Relaxed structures: amorphous Sb37Ga17Te40Se6

A learned potential made each cell by melting and quenching, and DFT then relaxed it at 0 K.

A cell of the glass, with its volume free (17 Ga, 37 Sb, 6 Se and 40 Te atoms), relaxed in r2SCAN+rVV10:
100
Lattice="14.9374 0 0 0 14.9374 0 0 0 14.9374" pbc="T T T"
Sb 7.885 3.504 0.067
Te 13.822 6.184 0.158
Te 3.22 5.889 0.518
Te 5.924 12.963 0.484
Sb 5.424 7.904 0.748
Te 8.348 9.255 0.669
Sb 0.137 10.364 0.922
Sb 12.77 14.014 1.074
Te 9.133 1.084 1.193
Sb 13.194 1.943 1.229
Te 5.242 2.104 1.599
Te 9.538 5.154 1.733
Ga 0.866 6.054 1.888
Te 11.953 9.652 2.121
Ga 3.602 4.009 2.32
Ga 4.926 14.463 2.377
Te 2.304 14.211 2.578
Te 4.189 10.478 2.721
Te 1.139 3.684 3.006
Sb 9.567 8.54 3.157
Te 10.968 13.426 3.246
Sb 6.671 7.046 3.251
Te 0.922 8.321 3.285
Sb 13.774 12.673 3.399
Te 12.837 5.63 3.84
Ga 13.255 8.197 3.86
Sb 8.157 10.9 4.115
Sb 6.92 3.23 4.176
Sb 2.243 11.939 4.213
Te 4.812 5.203 4.429
Se 6.097 13.997 4.412
Sb 14.422 0.397 4.601
Sb 5.777 9.386 4.786
Te 10.296 2.513 4.852
Ga 11.817 0.328 5.029
Ga 5.754 1.191 5.427
Sb 0.417 5.66 5.51
Te 3.197 1.807 5.737
Te 9.097 6.215 5.878
Te 12.748 9.239 6.197
Sb 4.067 12.434 6.408
Te 14.39 3.19 6.603
Sb 11.809 4.585 6.649
Sb 9.439 10.719 6.675
Sb 0.11 13.757 6.916
Se 10.581 14.148 6.878
Sb 7.166 4.164 7.113
Ga 9.539 1.429 7.158
Ga 8.902 8.272 7.414
Sb 14.672 7.767 7.598
Sb 2.768 14.72 7.628
Te 6.987 1.112 7.821
Te 2.526 5.772 7.87
Sb 1.999 10.918 7.938
Te 7.324 11.833 8.214
Sb 4.385 3.665 8.296
Se 6.795 7.634 8.449
Te 13.973 0.5 8.894
Te 10.83 2.935 8.903
Ga 11.82 14.025 9.016
Te 13.181 5.923 9.201
Se 10.419 8.153 9.412
Se 3.756 9.481 9.399
Ga 6.248 9.742 9.447
Te 12.619 11.507 9.356
Sb 0.551 4.223 9.579
Sb 8.25 4.041 9.853
Se 1.463 12.353 10.144
Te 5.335 5.209 10.532
Te 5.134 13.258 10.638
Te 9.92 14.889 10.564
Ga 10.577 10.348 10.68
Sb 8.474 6.912 10.771
Sb 2.727 1.685 10.86
Ga 3.533 11.278 11.047
Sb 8.531 12.044 11.144
Ga 14.518 11.207 11.257
Sb 14.126 8.607 11.642
Te 13.438 3.002 11.75
Sb 1.618 5.768 11.837
Te 7.006 9.706 11.964
Sb 0.296 0.865 12.281
Te 6.759 1.243 12.546
Sb 3.675 3.913 12.461
Sb 4.247 14.901 12.737
Te 10.784 6.475 12.817
Sb 11.514 14.347 12.8
Te 9.909 3.554 12.883
Te 11.703 9.387 12.932
Te 3.376 9.868 13.201
Ga 0.102 4.313 13.526
Te 14.641 12.457 13.678
Te 6.634 6.145 13.769
Te 9.548 12.639 13.932
Sb 0.807 8.192 13.964
Ga 11.182 1.642 14.356
Ga 7.713 14.56 14.434
Ga 8.991 6.848 14.776
Sb 2.353 11.993 14.812
Sb 0.856 2.075 14.873

A cell of the glass, with its volume free (17 Ga, 37 Sb, 6 Se and 40 Te atoms), relaxed in r2SCAN+rVV10:
100
Lattice="14.8788 0 0 0 14.8788 0 0 0 14.8788" pbc="T T T"
Te 12.106 1.331 0.186
Te 11.837 5.719 0.372
Ga 3.925 6.665 0.384
Sb 0.793 2.695 0.848
Ga 6.258 11.922 0.812
Te 8.763 11.159 0.929
Sb 7.105 1.627 1.115
Sb 14.41 7.001 1.175
Sb 10.674 13.922 1.411
Se 5.163 4.888 1.459
Sb 2.428 12.769 1.565
Sb 3.37 2.172 2.037
Te 11.779 9.452 2.017
Sb 11.533 3.451 2.127
Sb 0.088 11.099 2.221
Te 5.727 14.099 2.233
Te 8.142 7.078 2.298
Te 2.383 7.583 2.279
Ga 10.809 7.093 2.401
Te 5.245 10.177 2.635
Ga 7.889 9.683 2.925
Sb 9.199 0.923 3.022
Sb 1.555 0.153 3.145
Sb 14.167 3.126 3.23
Ga 4.058 5.832 3.379
Sb 14.343 5.935 3.861
Sb 7.918 13.347 3.927
Te 11.377 12.904 4.218
Sb 14.183 12.971 4.338
Te 7.607 3.779 4.378
Ga 11.032 10.221 4.359
Te 2.714 3.81 4.462
Te 11.579 5.786 4.546
Sb 3.839 11.589 4.853
Sb 7.96 6.52 5.119
Sb 1.655 9.68 5.07
Se 8.778 9.848 5.131
Te 5.241 7.27 5.195
Ga 2.909 14.179 5.264
Te 5.079 0.873 5.463
Te 10.614 1.268 6.139
Te 12.553 9.288 6.253
Te 0.179 1.966 6.627
Sb 14.627 11.219 6.635
Sb 7.077 14.021 6.619
Sb 4.488 3.485 6.707
Sb 8.425 2.807 6.939
Sb 5.92 11.377 6.859
Te 2.531 6.114 7.432
Te 2.222 13.343 7.679
Se 9.921 4.708 7.773
Te 2.453 8.94 7.769
Sb 13.521 4.063 7.978
Se 12.856 13.67 8.257
Ga 0.152 14.846 8.268
Te 9.586 11.945 8.536
Ga 11.189 0.646 8.607
Sb 2.496 2.487 8.585
Te 6.774 6.691 8.564
Sb 10.98 7.992 9.012
Te 13.716 7.357 9.132
Ga 4.358 6.192 9.477
Sb 0.95 4.764 9.636
Sb 7.633 10.145 9.569
Ga 8.52 5.132 9.686
Sb 5.115 11.74 9.656
Te 12.374 2.486 10.036
Te 5.48 14.532 10.08
Sb 9.379 14.259 10.165
Te 4.169 3.88 10.642
Te 3.669 8.436 10.674
Ga 13.388 13.526 10.655
Sb 11.425 10.232 10.807
Te 0.042 11.383 10.832
Te 0.408 0.536 10.898
Te 7.68 2.932 10.908
Te 10.393 6.177 11.259
Ga 14.287 7.19 11.719
Sb 2.146 13.189 11.739
Sb 6.399 6.959 12.224
Sb 8.863 10.377 12.178
Te 11.3 13.696 12.16
Ga 1.722 7.764 12.351
Te 13.978 4.656 12.451
Ga 5.485 14.387 12.715
Se 12.638 8.747 12.842
Sb 9.876 2.201 12.952
Sb 6.2 4.092 13.067
Sb 8.962 7.66 13.24
Ga 14.371 10.437 13.291
Te 5.219 11.876 13.323
Se 2.703 5.725 13.42
Te 8.047 0.042 13.794
Te 3.654 1.079 13.81
Te 1.827 9.752 14.071
Sb 1.166 14.2 14.3
Te 5.583 8.482 14.455
Ga 0.634 5.071 14.58
Te 8.651 4.036 14.727
Te 13.54 12.362 14.87

A cell of the glass, with its volume free (17 Ga, 37 Sb, 6 Se and 40 Te atoms), relaxed in r2SCAN+rVV10:
100
Lattice="14.8664 0 0 0 14.8664 0 0 0 14.8664" pbc="T T T"
Te 8.368 14.637 0.021
Sb 5.283 4.111 0.142
Te 2.64 5.15 0.132
Ga 3.85 8.84 0.097
Sb 0.495 11.864 0.314
Sb 8.636 2.657 0.433
Te 5.907 7.138 0.623
Se 5.289 10.845 0.588
Sb 14.448 9.055 0.69
Sb 0.6 3.213 0.96
Sb 9.363 5.826 1.263
Sb 8.888 8.73 1.342
Ga 4.204 13.006 1.312
Sb 10.935 10.857 1.451
Te 13.307 13.482 1.464
Te 1.762 0.829 1.806
Te 13.549 6.09 1.832
Te 2.131 8.689 2.101
Te 5.688 0.056 2.317
Ga 2.539 6.107 2.699
Sb 9.991 14.206 2.758
Te 5.419 3.78 3.246
Te 2.45 12.246 3.188
Te 12.312 2.571 3.26
Sb 9.44 2.11 3.439
Te 12.678 10 3.551
Sb 0.956 4.166 3.738
Ga 7.536 13.731 3.814
Te 7.132 11.136 3.928
Sb 13.845 12.601 4.041
Sb 9.732 5.489 4.085
Sb 4.776 6.42 4.127
Sb 8.451 8.096 4.13
Sb 3.135 2.284 4.335
Sb 12.658 5.191 4.437
Te 11.572 13.967 5.333
Te 3.493 13.462 5.456
Ga 12.885 1.449 5.676
Te 2.681 9.252 5.811
Sb 6.506 0.117 5.919
Sb 9.807 9.921 5.921
Te 0.513 0.953 6.097
Sb 7.144 4.341 6.097
Sb 8.702 1.877 6.358
Ga 3.652 5.842 6.538
Sb 14.803 8.557 6.466
Sb 5.814 10.93 6.48
Te 0.969 5.725 6.633
Te 4.423 3.296 6.915
Ga 2.332 11.683 6.96
Te 11.833 3.385 7.092
Te 14.571 11.819 7.172
Te 11.534 7.998 7.266
Sb 7.585 8.794 7.407
Te 7.071 13.047 7.94
Sb 1.301 2.946 8.27
Sb 9.971 12.264 8.393
Ga 2.956 8.88 8.494
Te 8.138 5.311 8.598
Te 4.532 6.902 8.778
Ga 13.597 3.08 9.049
Te 13.033 0.323 9.217
Te 3.598 11.285 9.2
Te 0.323 8.394 9.32
Sb 8.447 2.68 9.458
Ga 14.348 10.877 9.562
Te 2.393 0.591 9.718
Te 5.772 1.791 9.697
Sb 8.512 10.126 9.769
Sb 11.043 8.632 9.963
Se 12.001 11.065 10.176
Te 12.873 5.251 10.318
Te 9.17 14.132 10.59
Te 2.107 4.683 10.864
Ga 0.159 14.629 10.872
Ga 11.466 0.404 11.277
Se 0.478 12.204 11.358
Te 5.925 9.054 11.617
Ga 2.265 2.258 11.869
Te 4.98 13.079 11.908
Se 11.074 2.639 12.09
Sb 6.408 0.62 12.232
Sb 8.226 3.643 12.313
Se 5.72 4.77 12.298
Te 9.178 6.296 12.347
Sb 14.66 5.24 12.478
Te 2.873 8.649 12.539
Sb 0.103 8.215 12.757
Te 14.82 1.426 12.874
Ga 6.676 6.955 12.966
Ga 13.641 11.909 13.142
Ga 9.761 13.314 13.076
Ga 6.239 11.178 13.224
Se 12.123 13.907 13.226
Te 8.84 10.972 13.492
Sb 4.158 1.673 13.656
Te 12.044 9.854 13.83
Sb 2.7 14.157 14.309
Sb 11.784 5.497 14.613
Sb 11.522 2.551 14.664

A cell of the glass, with its volume free (17 Ga, 37 Sb, 6 Se and 40 Te atoms), relaxed in r2SCAN+rVV10:
100
Lattice="14.8714 0 0 0 14.8714 0 0 0 14.8714" pbc="T T T"
Sb 9.233 8.599 0.047
Se 11.658 5.841 0.192
Sb 6.468 9.474 0.436
Te 2.519 10.775 0.571
Sb 3.053 4.284 0.714
Ga 0.294 9.635 1.218
Te 4.461 6.668 1.424
Sb 11.124 10.461 1.355
Sb 5.051 0.71 1.482
Te 7.839 0.09 1.628
Sb 8.637 2.816 1.717
Te 0.311 7.115 1.751
Te 1.291 14.7 1.952
Te 14.155 3.649 2.354
Te 11.941 0.051 2.931
Te 8.762 6.303 2.929
Ga 2.468 7.323 3.135
Ga 2.931 11.138 3.11
Ga 14.33 1.226 3.212
Ga 6.197 5.764 3.243
Te 14.1 11.087 3.223
Te 5.402 12.244 3.174
Sb 7.065 9.92 3.268
Sb 3.089 3.002 3.382
Te 9.32 11.565 3.359
Te 5.878 3.25 3.904
Sb 10.324 2.089 4.028
Sb 12.239 4.314 4.322
Sb 1.551 13.15 4.32
Sb 11.289 8.783 4.514
Se 3 9.178 4.526
Te 2.101 5.271 4.886
Te 8.064 0.039 5.162
Te 3.496 0.213 5.346
Sb 13.73 7.283 5.268
Se 0.188 1.395 5.527
Ga 8.431 6.19 5.549
Te 5.918 7.151 5.525
Sb 14.829 9.972 5.855
Sb 5.671 13.288 5.886
Sb 13.498 13.851 6.008
Sb 12.139 11.081 6.062
Ga 13.22 2.788 6.356
Se 8.826 4.083 6.583
Ga 4.01 5.752 6.665
Te 9.838 8.044 6.83
Te 7.447 10.839 6.881
Te 3.361 11.78 7.081
Te 11.785 0.784 7.523
Sb 12.209 6.235 7.515
Te 4.793 3.427 7.656
Sb 8.586 0.411 7.843
Se 3.06 7.394 8.142
Ga 7.241 4.339 8.339
Te 14.468 4.25 8.32
Sb 5.313 10.246 8.544
Te 1.17 0.601 8.831
Sb 11.426 10.915 8.836
Ga 3.134 13.762 8.847
Sb 5.659 14.73 8.829
Sb 8.929 12.6 8.881
Sb 13.668 12.85 8.906
Te 0.745 10.655 9.093
Sb 13.139 8.29 9.346
Te 7.095 6.806 9.452
Ga 4.489 7.125 10.041
Sb 3.055 3.035 10.06
Sb 0.733 6.991 10.323
Te 8.048 2.925 10.408
Sb 6.155 12.427 10.484
Ga 13.25 4.124 10.692
Te 10.722 5.083 10.823
Sb 5.255 1.502 11.175
Ga 0.279 0.457 11.304
Te 12.714 1.597 11.304
Te 3.242 12.618 11.254
Sb 11.147 7.815 11.352
Te 9.73 13.988 11.399
Ga 6.863 5.02 11.514
Sb 1.357 9.44 11.746
Te 4.18 5.118 11.76
Te 4.207 9.025 11.816
Sb 11.216 11.629 12.278
Sb 8.825 9.994 12.427
Te 14.72 13.027 12.448
Ga 3.525 0.062 12.613
Te 14.627 5.496 12.564
Sb 7.131 14.117 12.829
Te 1.628 1.895 13.032
Ga 12.695 7.184 13.399
Ga 10.168 4.82 13.509
Te 7.777 5.855 13.753
Te 13.465 9.619 13.987
Sb 13.09 2.036 14.137
Te 10.105 2.236 14.127
Te 7.88 11.849 14.462
Se 4.587 13.811 14.473
Te 5.363 2.934 14.647
Sb 10.818 12.966 14.768
Sb 13.549 14.062 14.809

A cell of the glass, with its volume free (17 Ga, 37 Sb, 6 Se and 40 Te atoms), relaxed in r2SCAN+rVV10:
100
Lattice="14.9361 0 0 0 14.9361 0 0 0 14.9361" pbc="T T T"
Te 11.426 9.566 0.09
Ga 14.069 9.742 0.066
Se 3.319 10.681 0.17
Sb 8.757 7.015 0.377
Sb 6.41 8.735 0.362
Ga 9.435 14.396 0.556
Te 5.199 14.602 0.578
Te 3.186 3.084 0.716
Sb 12.282 5.751 0.676
Te 12.039 14.088 1.032
Sb 0.189 5.761 1.243
Ga 12.238 1.824 1.592
Ga 4.747 12.215 1.553
Sb 2.695 0.488 1.685
Sb 8.013 2.707 1.679
Te 7.166 11.152 1.848
Te 14.496 11.239 2.146
Ga 2.038 10.482 2.31
Se 14.453 2.102 2.529
Sb 7.894 14.909 2.74
Sb 4.224 5.682 2.774
Se 2.231 8.178 2.935
Sb 5.832 7.981 3.08
Sb 8.31 6.515 3.258
Sb 10.34 2.531 3.417
Te 11.741 5.096 3.385
Sb 11.784 10.155 3.601
Te 6.325 3.847 3.75
Te 3.297 12.272 3.711
Ga 13.917 3.641 4.295
Sb 10.284 14.479 4.468
Te 9.233 8.975 4.582
Te 4.011 2.042 4.722
Te 13.303 8.21 4.946
Se 0.875 4.939 4.966
Sb 2.559 8.472 5.529
Te 6.189 13.361 5.536
Sb 14.007 13.823 5.531
Sb 3.857 5.878 5.698
Sb 5.188 9.736 5.696
Sb 1.476 0.776 5.787
Sb 11.232 12.08 5.873
Te 0.421 11.386 5.995
Te 12.649 2.273 6.131
Ga 11.05 7.738 6.145
Sb 6.456 7.163 6.236
Ga 5.668 0.837 6.359
Te 9.82 5.435 6.686
Te 7.768 2.322 6.935
Sb 9.69 0.317 7.193
Sb 2.748 13.34 7.155
Te 8.936 10.993 7.333
Ga 0.946 4.746 7.363
Ga 11.934 4.204 7.689
Se 13.7 5.858 7.833
Sb 7.647 13.327 7.917
Te 0.952 2.204 8.201
Te 3.848 10.405 8.269
Sb 13.54 14.465 8.339
Sb 4.884 4.23 8.417
Ga 14.791 11.041 8.583
Te 4.639 0.045 8.729
Te 11.108 8.663 8.708
Te 2.715 6.066 8.828
Te 6.961 7.813 8.916
Te 12.361 11.958 8.936
Ga 9.325 6.654 9.025
Ga 3.37 2.289 9.336
Te 1.015 13.355 9.486
Ga 13.276 7.449 9.634
Te 0.507 8.846 9.827
Te 11.205 3.243 9.995
Sb 6.54 4.117 10.748
Ga 4.49 10.159 10.816
Te 7.094 10.95 10.873
Sb 10.729 0.251 11.114
Sb 9.789 5.259 11.273
Sb 6.988 0.287 11.537
Se 3.335 12.226 11.543
Sb 2.729 1.883 11.841
Te 13.366 0.568 12.024
Te 12.341 6.572 12.012
Sb 6.388 6.732 11.955
Te 3.867 7.93 12.032
Te 1.657 4.466 12.132
Sb 11.399 9.322 12.209
Te 10.649 12.543 12.194
Sb 5.385 2.39 12.816
Sb 8.453 9.415 12.908
Te 14.51 11.327 12.862
Sb 6.088 12.829 12.953
Te 9.102 1.217 13.343
Ga 12.888 13.388 13.491
Ga 2.043 12.177 13.618
Te 0.603 7.746 14.215
Te 12.014 3.26 14.333
Sb 8.603 12.132 14.302
Sb 0.569 3.396 14.54
Te 6.433 5.499 14.568
Te 1.064 14.408 14.55

A cell of the glass, with its volume free (17 Ga, 37 Sb, 6 Se and 40 Te atoms), relaxed in r2SCAN+rVV10:
100
Lattice="14.9016 0 0 0 14.9016 0 0 0 14.9016" pbc="T T T"
Sb 6.839 3.854 0.198
Ga 13.741 12.906 0.347
Te 5.435 10.269 0.453
Te 4.168 6.168 0.559
Sb 0.938 3.438 0.898
Se 11.236 4.873 1.026
Sb 2.919 11.393 1.029
Te 12.087 14.826 1.119
Se 14.715 7.199 1.166
Ga 9.943 13.406 1.721
Se 1.55 1.102 1.806
Sb 5.175 2.321 1.977
Ga 4.767 8.257 1.997
Ga 13.444 9.209 2.001
Ga 12.941 5.957 2.346
Te 14.505 11.56 2.448
Sb 6.058 14.453 2.434
Sb 8.816 6.782 2.584
Sb 8.74 3.855 2.676
Sb 2.919 4.899 2.704
Ga 1.399 7.051 3.059
Te 10.198 11.164 3.061
Te 13.949 3.628 3.197
Te 2.741 9.283 3.32
Te 8.658 14.871 3.652
Te 6.511 7.866 3.91
Te 12.143 7.886 3.854
Te 6.478 3.255 4.314
Sb 4.445 0.302 4.719
Sb 2.677 12.924 4.69
Ga 8.851 12.453 4.874
Te 0.427 14.643 4.859
Sb 10.564 4.203 5.161
Sb 4.507 5.867 5.287
Sb 11.6 1.513 5.394
Ga 0.272 4.326 5.484
Te 0.314 7.018 5.526
Te 6.583 11.462 5.866
Sb 12.971 13.004 6.028
Te 2.617 3.565 6.321
Te 14.131 10.456 6.251
Te 9.867 8.789 6.361
Sb 2.864 7.81 6.729
Sb 5.792 14.004 6.997
Te 13.618 2.746 7.115
Sb 9.311 0.75 7.179
Te 10.181 12.741 7.185
Te 8.768 3.643 7.302
Sb 6.547 6.011 7.444
Te 3.11 13.118 7.549
Sb 0.83 0.647 7.596
Ga 12.193 9.302 7.581
Sb 8.533 10.405 8.248
Sb 11.259 5.024 8.379
Sb 2.242 5.646 8.567
Te 13.634 13.937 8.627
Te 5.858 8.466 8.746
Te 13.351 7.224 8.924
Ga 4.758 4.888 9.084
Te 4.907 2.209 9.169
Te 1.699 10.615 9.611
Te 11.315 10.523 9.765
Te 9.367 6.603 9.924
Sb 9.786 1.269 9.955
Te 0.772 3.045 10.039
Ga 11.445 8.057 10.576
Sb 7.387 3.149 10.705
Sb 4.306 10.713 10.711
Te 6.61 13.941 10.7
Te 2.319 14.292 10.666
Sb 12.118 3.336 10.783
Ga 2.956 1.883 10.951
Se 10.475 13.953 11.299
Te 2.299 6.942 11.439
Se 5.396 5.195 11.482
Sb 6.475 7.589 11.525
Sb 0.419 9.026 11.474
Ga 4.363 13.115 11.804
Sb 14.444 4.822 11.917
Sb 9.784 4.35 12.139
Te 8.462 10.277 12.114
Sb 13.881 0.686 12.171
Ga 8.424 12.915 12.244
Sb 4.045 8.788 12.808
Te 12.319 7.439 13.051
Sb 6.912 1.666 13.213
Ga 11.532 0.261 13.302
Te 12.423 11.726 13.286
Te 3.19 2.618 13.467
Se 0.468 13.842 13.626
Sb 13.432 2.934 13.862
Te 9.69 2.077 14.007
Ga 10.27 6.111 14.085
Te 1.206 9.971 14.096
Te 4.282 13.676 14.429
Ga 2.24 0.406 14.513
Sb 7.939 7.195 14.738
Sb 11.68 9.6 14.823
Te 8.07 13.494 14.784
Sb 8.771 9.987 14.887
